Relaxed structures: P63/mmc Tm(10-10) on P4/nmm PrOI(001)

5 cells of Tm(10-10) on 6 of PrOI(001), with [2-423] along [120]; the film is strained by +3.5% and +0.3% in the plane and −1.4% along its normal. The learned potential PET-MAD placed the film on the substrate, for up to three pairs of terminations. DFT then relaxed up to 6 Å on each side of the interface, with the rest of the substrate held and the rest of the film rigid, and the same atoms of each slab alone.

The interface (I24O24Pr24Tm40), relaxed in r2SCAN+rVV10:
112
Lattice="4.1046 8.2093 0 -8.2093 8.2093 0 0 0 43.2" pbc="T T F"
I -2.05 4.103 7.226
I -6.155 8.208 7.226
I -2.05 8.208 7.226
I 2.054 8.208 7.226
I -6.155 12.312 7.226
I -2.05 12.312 7.226
Pr 0.004 2.047 9.163
Pr -4.101 6.152 9.163
Pr 0.004 6.151 9.163
Pr -4.101 10.256 9.163
Pr 0.004 10.256 9.163
Pr -4.101 14.361 9.163
O -2.049 2.049 10.37
O -4.1 4.103 10.371
O 0.004 4.103 10.371
O -6.154 6.154 10.37
O -2.05 6.154 10.37
O 2.055 6.154 10.37
O -8.205 8.208 10.371
O -4.1 8.208 10.371
O 0.004 8.208 10.371
O -6.154 10.258 10.37
O -2.05 10.258 10.37
O -4.1 12.313 10.371
Pr -2.052 4.105 11.588
Pr 2.052 4.105 11.588
Pr -6.157 8.209 11.588
Pr -2.052 8.209 11.588
Pr 2.052 8.209 11.588
Pr -2.052 12.314 11.588
I 0 2.052 13.467
I -4.105 6.157 13.467
I 0 6.157 13.467
I -4.105 10.262 13.467
I 0 10.262 13.467
I -4.105 14.366 13.467
I -2.052 4.105 16.588
I 2.052 4.105 16.588
I -6.157 8.209 16.588
I -2.052 8.209 16.588
I 2.052 8.209 16.588
I -2.052 12.314 16.588
Pr 0 2.052 18.467
Pr -4.105 6.157 18.467
Pr 0 6.157 18.467
Pr -4.105 10.262 18.467
Pr 0 10.262 18.467
Pr -4.105 14.366 18.467
O -2.052 2.055 19.637
O -6.158 10.259 19.636
O -4.105 4.106 19.66
O 0.001 4.115 19.654
O -6.155 6.153 19.668
O -2.054 6.16 19.668
O 2.052 6.157 19.664
O -4.104 8.208 19.66
O -0.001 8.206 19.651
O -2.052 10.261 19.662
O -4.104 12.318 19.65
O -4.106 16.408 19.653
Pr -2.053 4.104 20.823
Pr -6.157 8.209 20.822
Pr -2.04 8.217 20.844
Pr 2.041 8.208 20.827
Pr -6.145 12.315 20.827
Pr -2.064 12.306 20.844
I 0 2.052 22.562
I -4.104 6.157 22.723
I -4.138 10.241 22.717
I 0.035 10.281 22.723
I -0.007 6.228 22.837
I -4.094 14.293 22.836
Tm -2.397 6.846 25.431
Tm 0.8 8.529 25.416
Tm -4.886 11.967 25.418
Tm -1.687 13.652 25.431
Tm 0.011 2.04 25.587
Tm -2.043 10.248 26.342
Tm 0.423 5.266 26.44
Tm -4.508 15.232 26.438
Tm -2.886 3.669 26.468
Tm -5.302 8.62 26.47
Tm -4.094 6.144 28.32
Tm -0.822 7.786 28.28
Tm -3.261 12.712 28.28
Tm 2.432 9.423 28.361
Tm -6.516 11.074 28.362
Tm -1.228 4.496 29.32
Tm 2.062 6.144 29.305
Tm -6.962 7.792 29.32
Tm -3.667 9.43 29.316
Tm -0.418 11.067 29.315
Tm 0.01 2.04 31.376
Tm -2.453 6.965 31.376
Tm 0.831 8.607 31.376
Tm -4.915 11.891 31.376
Tm -1.632 13.533 31.376
Tm -2.865 3.682 32.411
Tm 0.419 5.324 32.411
Tm -5.327 8.608 32.411
Tm -2.044 10.25 32.411
Tm -4.507 15.175 32.411
Tm -4.101 6.137 34.411
Tm -0.817 7.779 34.411
Tm 2.467 9.421 34.411
Tm -6.564 11.063 34.411
Tm -3.28 12.705 34.411
Tm -1.228 4.497 35.484
Tm 2.056 6.139 35.484
Tm -6.974 7.781 35.484
Tm -3.69 9.423 35.484
Tm -0.407 11.065 35.484

The strained slab of P63/mmc Tm(10-10) alone (Tm40), relaxed in r2SCAN+rVV10:
40
Lattice="4.1046 8.2093 0 -8.2093 8.2093 0 0 0 24" pbc="T T F"
Tm 0.013 2.041 7.114
Tm -2.45 6.967 7.114
Tm 0.834 8.608 7.114
Tm -4.913 11.892 7.114
Tm -1.629 13.534 7.114
Tm -2.861 3.683 8.149
Tm 0.423 5.325 8.149
Tm -5.323 8.608 8.149
Tm -2.039 10.25 8.149
Tm -4.502 15.176 8.149
Tm -4.091 6.146 10.011
Tm -0.808 7.788 10.011
Tm 2.476 9.43 10.011
Tm -6.554 11.072 10.011
Tm -3.271 12.713 10.011
Tm -1.219 4.504 11.03
Tm 2.065 6.146 11.03
Tm -6.965 7.788 11.03
Tm -3.682 9.43 11.03
Tm -0.398 11.072 11.03
Tm 0.014 2.043 13.102
Tm -2.448 6.968 13.102
Tm 0.835 8.61 13.102
Tm -4.911 11.894 13.102
Tm -1.627 13.536 13.102
Tm -2.86 3.685 14.137
Tm 0.423 5.327 14.137
Tm -5.323 8.611 14.137
Tm -2.039 10.253 14.137
Tm -4.502 15.178 14.137
Tm -4.096 6.14 16.137
Tm -0.813 7.782 16.137
Tm 2.471 9.424 16.137
Tm -6.559 11.066 16.137
Tm -3.276 12.708 16.137
Tm -1.223 4.501 17.21
Tm 2.061 6.143 17.21
Tm -6.97 7.784 17.21
Tm -3.686 9.426 17.21
Tm -0.402 11.068 17.21
